Relaxed structures: amorphous Al47Si35Ba18 oxide

A learned potential made each cell by melting and quenching, and DFT then relaxed it at 0 K.

A cell of the glass, with its volume free (Al18Ba7O60Si13), relaxed in r2SCAN+rVV10:
98
Lattice="11.3298 0 0 0 11.3298 0 0 0 11.3298" pbc="T T T"
O 0.366 9.508 0.21
O 11.298 3.222 0.601
O 10.283 7.178 0.674
O 9.157 10.854 0.747
Al 10.868 11.074 0.744
O 7.108 9.24 0.81
Si 1.839 8.999 0.916
Al 5.628 0.974 1.214
O 5.549 2.726 1.209
Ba 4.998 7.582 1.187
Al 4.344 3.993 1.601
O 2.44 10.232 1.726
Si 7.978 10.316 1.707
O 6.962 0.235 2.043
O 2.995 3.004 2.123
Al 11.211 6.894 2.055
O 1.486 7.854 2.065
Al 10.997 3.862 2.178
O 11.235 0.317 2.315
O 4.372 0.623 2.457
O 0.476 5.352 2.494
O 9.375 4.083 2.798
O 4.515 5.216 2.813
Si 3.474 1.841 3.119
O 6.547 7.022 3.139
O 8.524 9.723 3.11
O 0.36 2.779 3.379
Al 2.992 10.539 3.39
O 2.165 0.898 3.497
Si 0.509 1.201 3.477
O 10.87 7.888 3.527
O 3.818 8.906 3.645
Al 5.977 5.473 3.685
O 6.949 4.057 3.764
Al 1.301 8.179 3.851
Si 8.511 3.924 4.106
Al 9.583 8.882 4.197
O 1.433 9.856 4.425
O 4.106 2.419 4.463
Ba 2.148 4.478 4.453
Ba 6.395 1.104 4.629
Al 6.835 7.711 4.702
O 1.975 6.98 4.862
O 0.094 0.745 4.965
O 8.66 2.534 4.996
O 8.551 7.691 4.992
O 4.023 10.938 5.009
O 6.056 9.183 5.15
Si 4.444 9.363 5.116
O 6.112 6.109 5.432
O 8.959 4.914 5.482
O 10.326 9.781 5.494
Si 0.393 10.583 5.574
Al 9.091 6.591 6.245
Al 2.885 7.119 6.307
O 3.779 8.598 6.383
Al 9.099 3.372 6.485
O 5.645 3.682 6.649
O 3.858 5.677 6.555
Si 5.421 5.278 6.7
O 10.707 6.791 6.772
Ba 3.236 1.413 6.996
O 1.052 10.761 7.012
O 1.867 3.618 7.092
O 10.611 3.036 7.186
O 7.97 7.039 7.479
O 1.856 7.057 7.709
O 7.992 3.281 7.798
Si 0.541 3.622 7.977
O 6.325 1.126 8.097
Si 0.293 6.699 8.074
Al 6.178 2.91 8.21
O 5.901 5.736 8.209
O 0.282 5.139 8.588
Ba 9.178 0.162 8.823
Si 7.278 6.49 8.823
O 4.221 11.003 8.769
Ba 2.278 9.467 8.851
O 4.523 2.935 9.036
Ba 3.076 5.051 9.233
Si 5.638 0.176 9.282
O 0.048 7.686 9.312
O 0.845 2.8 9.381
Al 8.379 3.789 9.493
O 8.335 5.502 9.542
O 6.824 10.43 9.568
O 6.711 7.572 9.893
O 9.615 2.688 9.97
O 6.817 3.239 9.954
O 9.176 9.129 9.992
Al 7.491 9.049 10.416
Si 11.096 2.417 10.581
O 11.209 0.792 10.715
Al 5.264 3.006 10.691
Al 10.487 8.242 10.694
O 5.429 0.973 10.769
O 2.796 8.342 11.154
O 4.392 4.532 11.287

A cell of the glass, with its volume free (Al18Ba7O62Si14), relaxed in r2SCAN+rVV10:
101
Lattice="11.4415 0 0 0 11.4415 0 0 0 11.4415" pbc="T T T"
O 4.595 3.122 0.144
O 3.259 9.554 0.154
Al 9.462 6.366 0.304
O 4.507 7.201 0.303
Al 10.368 3.398 0.429
Al 4.443 10.847 0.373
O 1.947 7.405 0.893
Si 3.395 8.158 0.959
O 9.022 2.493 1.075
O 10.898 7.02 1.098
O 6.625 1.636 1.291
O 8.06 6.352 1.33
O 5.802 9.979 1.268
O 0.315 4.024 1.356
Al 7.543 10.326 1.411
O 0.378 0.126 1.487
O 3.932 0.596 1.51
Al 4.905 2.062 1.475
Si 8.057 1.689 2.094
Si 0.73 7.298 2.053
O 8.463 0.099 2.229
O 8.119 8.871 2.174
O 3.77 8.524 2.521
Si 7.772 7.306 2.589
Al 5.497 8.897 2.698
Si 0.348 4.509 2.894
O 1.156 5.979 2.945
O 0.677 8.641 2.903
O 4.703 2.772 3.03
O 6.192 7.32 2.986
Ba 2.224 10.976 3.058
O 10.297 4.718 3.413
O 8.023 2.312 3.563
O 1.165 3.486 3.827
Ba 10.002 9.81 3.827
O 8.725 7.051 3.878
O 5.953 9.88 4.026
Si 4.451 2.721 4.577
Al 9.421 5.593 4.578
Ba 3.527 6.688 4.756
Al 7.644 3.056 5.045
O 3.602 4 5.043
O 3.702 1.382 5.169
O 8.064 4.701 5.239
Al 1.896 3.861 5.33
O 5.878 2.694 5.396
Si 6.436 9.791 5.554
O 7.998 9.329 5.818
O 1.689 11.049 5.799
O 10.246 6.218 5.991
O 0.107 8.627 6.071
O 1.6 5.334 6.154
O 6.24 11.228 6.198
O 5.612 8.582 6.306
Al 2.515 1.002 6.353
O 7.886 2.045 6.513
O 1.538 2.501 6.474
Al 6.251 1.419 6.616
O 2.872 8.537 6.587
Al 1.47 9.552 6.667
Ba 7.392 6.615 6.796
O 4.879 5.841 6.877
Si 10.861 7.387 6.895
O 9.718 11.249 6.919
O 10.333 2.704 7.062
Al 9.019 9.721 7.218
Al 9.227 1.399 7.445
Al 4.325 8.784 7.485
O 9.6 8.11 7.626
Si 0.347 2.667 7.666
Al 1.399 5.433 7.859
O 5.415 1.529 8.133
O 0.412 6.869 8.109
O 2.953 0.758 8.217
O 4.619 10.288 8.22
O 0.474 1.225 8.407
Si 4.374 5.932 8.366
O 1.286 10.105 8.384
O 0.766 3.933 8.552
Si 4.567 0.317 8.785
O 2.909 5.397 8.782
O 4.355 7.586 8.815
Si 1.534 0.152 8.944
O 8.487 9.882 8.931
O 8.617 1.309 9.128
O 5.52 5.554 9.512
O 6.737 8.16 10.024
Al 9.007 11.311 9.957
Si 8.13 8.871 10.211
Al 5.374 7.175 10.276
Ba 0.405 8.537 10.331
O 4.795 0.284 10.357
O 1.634 0.264 10.545
Ba 6.902 3.218 10.518
O 9.266 7.815 10.626
O 10.603 11.046 10.579
Ba 2.328 3.687 10.974
O 11.341 2.14 11.078
O 9.66 4.783 11.054
O 8.072 10.262 11.17
Si 0.201 0.586 11.426

A cell of the glass, with its volume free (Al18Ba7O60Si13), relaxed in r2SCAN+rVV10:
98
Lattice="10.9582 0 0 0 10.9582 0 0 0 10.9582" pbc="T T T"
O 3.16 4.814 0.125
O 6.455 8.204 0.058
Al 4.707 8.473 0.461
O 9.253 7.378 0.601
Si 1.687 4.556 0.783
O 9.49 4.802 1.134
Si 0.266 10.347 1.092
Al 8.349 0.871 1.168
O 1.309 0.719 1.286
O 1.282 6.02 1.342
O 5.239 1.898 1.417
Si 6.384 3.118 1.363
O 9.76 10.824 1.607
O 7.775 2.424 1.76
Si 9.213 6.235 1.792
O 1.918 3.367 1.92
O 0.763 9.031 1.896
O 7.033 10.866 1.957
O 4.431 8.048 2.087
Si 1.37 1.889 2.444
Al 0.892 7.375 2.418
Si 5.666 0.66 2.465
O 6.021 4.228 2.515
O 7.754 6.434 2.496
O 4.445 10.62 2.586
O 10.253 6.82 2.924
O 10.831 2.024 3.041
Ba 8.47 9.062 3.247
Al 7.198 5.117 3.478
Al 4.662 9.082 3.453
O 2.47 1.561 3.564
O 5.934 1.457 3.832
Ba 3.572 4.293 3.935
O 1.72 7.322 3.923
O 8.74 4.424 3.994
O 8.789 0.709 4.308
Si 10.304 1.282 4.412
O 6.167 9.254 4.405
O 4.18 7.379 4.601
O 3.03 9.615 4.567
Al 2.29 0.303 4.784
O 0.5 0.264 4.909
Al 7.24 1.358 4.89
O 6.377 5.518 5.032
Si 2.718 8.027 4.974
O 10.116 2.55 5.449
Si 8.923 3.686 5.395
O 7.464 2.957 5.675
Ba 10.917 6.522 5.732
Al 5.283 6.772 5.826
O 4.89 2.955 5.935
O 1.816 4.708 6.043
Al 6.7 9.329 6.098
O 6.706 0.304 6.217
O 3.023 1.049 6.184
Al 6.074 4.221 6.344
O 8.382 8.905 6.256
O 2.254 7.832 6.471
O 9.31 4.662 6.58
O 4.554 5.395 6.644
O 5.662 8.115 6.822
Si 3.925 2.139 6.937
Al 2.983 4.937 7.298
Ba 0.519 2.809 7.74
Si 6.407 0.713 7.774
Al 9.122 8.529 7.799
O 3.17 3.21 7.909
O 6.938 4.504 7.854
O 4.916 1.334 7.995
O 9.484 6.802 7.958
O 10.784 9.107 7.989
Ba 3.585 9.366 8.116
Al 8.661 5.238 8.186
O 6.323 10.186 8.334
O 7.508 1.694 8.441
O 9.889 0.697 8.58
O 1.804 0.4 8.703
O 2.444 5.816 8.747
Al 0.286 10.548 8.854
O 9.631 4.114 9.101
O 8.192 8.759 9.303
O 4.977 5.69 9.425
Si 8.668 1.184 9.487
Al 6.404 4.793 9.54
O 7.758 5.864 9.751
Ba 0.39 7.296 9.812
Si 3.535 5.99 9.966
Al 6.672 9.736 10.023
Al 7.905 7.436 10.424
O 3.454 7.547 10.448
O 7.808 0.165 10.474
Ba 3.462 1.419 10.454
O 0.282 9.934 10.505
O 4.87 10.023 10.506
O 9.284 2.054 10.735
O 0.699 3.848 10.698
O 6.301 3.606 10.785
Al 9.871 3.755 10.765

A cell of the glass, with its volume free (Al18Ba7O62Si14), relaxed in r2SCAN+rVV10:
101
Lattice="11.2746 0 0 0 11.2746 0 0 0 11.2746" pbc="T T T"
Si 7.251 8.102 0.203
O 6.971 9.705 0.268
O 10.715 5.474 0.402
Ba 10.819 8.008 0.42
Al 7.754 11.261 0.426
O 5.939 7.152 0.531
O 10.851 10.835 0.564
Al 1.119 4.752 0.663
O 2.759 8.514 0.727
O 6.476 1.186 0.756
O 8.78 3.103 0.801
Si 2.899 6.903 0.967
Ba 4.359 10.748 1.07
O 1.679 1.176 1.171
Si 4.175 3.528 1.152
O 2.694 4.056 1.273
O 8.317 7.597 1.319
Al 9.854 4.365 1.367
O 5.4 4.651 1.433
O 1.496 6.369 1.565
O 0.168 3.46 1.674
Si 5.458 6.228 1.765
O 8.618 10.999 2.019
Si 10.322 11.02 2.059
Si 0.841 2.061 2.221
O 3.983 6.727 2.203
O 4.443 2.405 2.305
O 10.805 1.155 2.738
O 8.956 5.115 2.654
Ba 7.262 2.729 2.877
Al 8.249 6.677 2.885
O 10.635 9.707 2.914
O 6.421 6.436 3.068
O 6.303 9.748 3.191
Al 8.005 9.85 3.346
O 3.429 0.15 3.505
Al 3.397 1.896 3.606
O 1.71 2.375 3.553
O 8.719 8.163 3.745
Ba 2.076 6.72 4.228
O 3.676 8.881 4.164
Al 10.125 9.072 4.543
Al 5.452 9.082 4.555
O 5.968 4.22 4.68
Si 3.449 10.414 4.757
O 8.823 10.511 4.763
Al 6.108 6.014 4.871
O 0.562 8.708 4.943
O 8.899 2.964 4.986
O 4.093 2.329 5.11
O 7.991 5.939 5.066
O 6.409 7.864 5.35
O 4.861 10.436 5.595
Ba 0.159 1.812 5.722
Si 5.332 3.122 5.712
Al 9.063 4.647 5.691
O 10.718 5.151 5.726
O 4.5 6.161 5.68
O 2.132 10.716 5.666
Al 8.09 7.533 5.927
O 6.536 2.07 6.074
O 2.299 4.894 6.13
O 9.5 8.535 6.145
Si 0.933 9.707 6.181
Si 8.125 2.403 6.374
O 10.938 10.674 6.469
Al 9.117 10.549 6.608
Si 3.75 5.222 6.795
O 8.867 1.075 6.857
Al 0.685 4.908 6.917
O 4.806 3.95 7.026
O 8.208 3.873 7.119
O 1.453 8.866 7.416
O 7.895 6.984 7.567
O 0.488 3.372 7.653
O 8.148 9.838 7.907
O 0.923 6.142 8.117
Ba 5.581 10.202 8.126
O 3.638 5.802 8.29
Al 0.542 7.811 8.427
Al 8.639 8.259 8.548
Ba 6.574 5.321 8.969
O 10.293 8.194 9.084
Al 0.265 3.181 9.371
Al 2.284 5.884 9.448
O 5.381 0.727 9.739
O 9.788 3.301 9.68
O 1.689 7.738 9.814
O 4.154 9.058 9.828
O 0.669 1.609 9.873
O 7.722 7.748 9.999
O 7.137 2.866 10.053
O 1.351 4.47 10.152
Si 2.683 8.957 10.36
Si 8.721 2.499 10.537
O 1.907 10.351 10.461
O 8.737 0.879 10.603
Si 5.901 1.91 10.624
O 3.336 6.128 10.92
Al 0.926 0.403 11.004
O 4.67 2.92 11.003

A cell of the glass, with its volume free (Al18Ba7O60Si13), relaxed in r2SCAN+rVV10:
98
Lattice="11.2371 0 0 0 11.2371 0 0 0 11.2371" pbc="T T T"
O 4.883 5.438 0.015
O 5.684 0.294 0.137
O 10.259 1.919 0.064
O 2.239 6.226 0.053
O 2.72 10.084 0.121
O 6.715 7.387 0.295
O 2.19 1.332 0.447
O 7.626 1.964 0.378
O 9.072 4.246 0.442
Si 7.222 0.366 0.584
O 2.392 3.75 1.069
Si 5.729 6.378 1.052
O 0.321 10.848 1.056
Si 1.884 5.252 1.285
Ba 10.739 8.27 1.355
Al 10.805 1.124 1.499
O 0.333 5.454 1.583
O 4.603 7.413 1.736
Al 9.956 4.88 1.793
Al 2.261 2.243 1.945
O 9.202 6.403 2.211
O 7.246 11.178 2.175
O 6.461 5.548 2.257
Ba 4.371 10.553 2.372
O 2.769 5.649 2.635
O 0.667 1.944 2.689
O 9.596 0.967 2.807
O 3.687 1.859 2.825
Si 3.612 6.981 2.935
O 9.903 3.634 3.066
Al 7.789 6.377 3.164
O 9.292 9.628 3.194
Si 8.508 11.003 3.202
O 2.694 8.233 3.326
O 7.019 7.737 3.887
Al 10.626 1.954 4
Ba 4.722 3.785 4.181
Al 8.633 3.782 4.24
O 4.554 6.528 4.21
O 7.109 2.922 4.356
O 8.394 5.463 4.635
O 7.942 0.183 4.691
O 4.946 8.994 4.734
Si 5.729 7.536 4.813
O 1.846 10.002 5.01
Al 2.316 8.323 5.052
O 11.233 0.692 5.197
O 9.47 2.557 5.281
O 1.385 6.86 5.305
Al 7.834 1.753 5.457
Ba 9.327 9.54 5.877
Si 1.048 10.984 5.981
Al 8.936 5.807 6.339
O 6.108 6.888 6.25
Al 4.785 9.598 6.348
O 10.653 5.436 6.508
O 4.42 0.051 6.557
Si 0.948 5.925 6.564
O 3.329 8.416 6.666
O 1.901 4.578 6.829
O 4.503 4.872 6.842
O 1.915 0.757 6.926
O 8.667 7.419 6.862
O 6.373 9.385 6.996
O 7.471 1.93 7.123
O 0.328 10.054 7.133
O 7.759 4.785 7.189
O 3.62 2.517 7.384
Si 3.422 0.916 7.497
Al 7.124 7.874 7.545
Si 3.298 4.12 7.609
Al 6.001 5.357 7.689
O 1.286 6.971 7.812
Si 2.671 7.778 8.071
Ba 10.671 1.71 8.158
Al 7.532 3.333 8.179
O 9.234 10.939 8.344
Ba 6.58 0.059 8.661
O 6.337 6.757 8.715
O 6.02 3.871 8.809
O 3.693 6.932 8.917
O 2.253 9.129 8.909
Al 0.532 9.766 8.876
O 3.711 0.373 9.01
O 3.159 4.327 9.213
O 7.724 8.76 9.153
O 8.719 2.907 9.402
O 0.935 0.031 9.717
Al 9.053 9.803 9.652
O 5.068 9.182 9.769
Al 3.591 10.007 9.844
O 10.591 9.001 9.904
Al 6.34 8.008 9.974
Al 3.492 5.774 10.185
Ba 4.665 2.722 10.832
Si 8.922 2.809 11.023
O 8.276 10.671 11.018
Si 1.521 11.188 11.236

A cell of the glass, with its volume free (Al18Ba7O62Si14), relaxed in r2SCAN+rVV10:
101
Lattice="11.5128 0 0 0 11.5128 0 0 0 11.5128" pbc="T T T"
O 5.791 9.586 0.029
O 4.204 1.104 0.074
Al 2.516 0.611 0.241
Si 7.467 6.754 0.311
Ba 8.222 2.531 0.432
O 5.863 6.846 0.366
O 10.648 8.92 0.519
O 8.375 10.115 0.508
O 3.11 8.159 0.556
Al 4.879 8.232 0.64
Ba 0.127 6.331 0.84
Si 6.865 10.369 0.971
O 9.904 0.496 1.089
O 5.527 3.646 1.07
O 6.384 0.336 1.275
O 1.475 1.619 1.399
O 10.215 4.15 1.376
O 3 10.988 1.514
Al 10.137 10.255 1.62
O 8.16 7.286 1.715
Al 4.642 0.484 1.845
Al 11.312 1.114 1.835
Si 2.96 8.126 2.181
O 3.89 1.967 2.421
O 4.575 8.459 2.477
O 6.889 9.55 2.473
O 0.109 10.956 2.494
O 2.554 6.609 2.553
Si 5.658 3.824 2.659
Si 2.371 1.999 2.824
Al 1.82 10.739 2.795
Si 10.372 3.805 2.923
Si 8.081 8.404 2.911
O 9.451 9.248 3
O 10.959 2.271 3.1
O 6.91 4.875 3.08
O 2.013 9.035 3.133
O 6.289 2.375 3.237
O 1.913 3.423 3.276
O 4.777 11.155 3.417
O 4.403 4.412 3.453
Al 5.433 9.611 3.597
O 11.268 4.987 3.656
O 1.991 0.71 3.833
O 9.023 3.636 3.826
Al 3.503 5.847 3.811
O 7.431 7.83 4.242
Si 7.803 4.513 4.414
Al 1.128 4.26 4.526
O 4.673 6.715 4.752
Si 6.238 2.133 4.85
O 2.21 5.544 4.999
Ba 0.264 7.429 4.976
Ba 11.089 0.958 5.349
Al 6.029 7.606 5.323
O 5.463 9.287 5.312
O 7.416 1.098 5.418
O 6.813 3.598 5.365
O 4.823 1.942 5.52
O 8.316 5.561 5.519
O 0.679 3.234 5.833
O 0.7 9.948 5.788
Ba 3.658 11.333 5.874
Ba 4.391 4.609 6.341
Si 7.977 1.193 6.948
O 6.476 7.014 6.924
O 9.231 2.255 7.131
Al 7.646 5.701 7.143
O 0.018 5.659 7.207
Al 0.689 4.051 7.386
Si 0.648 9.718 7.374
O 8.573 11.248 7.354
O 11.387 8.328 7.725
O 6.837 1.669 7.981
O 2.337 4.049 8.012
O 6.745 4.409 8.009
O 2.09 10.078 8.068
O 11.414 11.107 8.075
O 4.608 2.892 8.21
O 8.899 6.33 8.243
Al 10.746 6.75 8.288
O 2.496 1.395 8.352
O 11.395 2.927 8.453
Ba 7.02 8.966 8.51
Si 6.18 3.018 8.639
Si 9.863 2.58 8.677
Al 9.741 11.188 8.716
Si 3.074 2.857 8.824
Al 1.549 0.052 8.929
O 9.319 9.694 9.407
O 9.606 1.209 9.513
O 9.089 3.743 9.465
Al 9.095 5.448 9.859
O 10.675 6.273 9.997
O 6.173 2.839 10.23
O 3.254 3.2 10.391
O 1.409 0.073 10.6
O 8.056 7.768 10.661
Al 9.287 8.986 10.968
Al 4.729 2.767 11.28
O 8.079 5.359 11.296
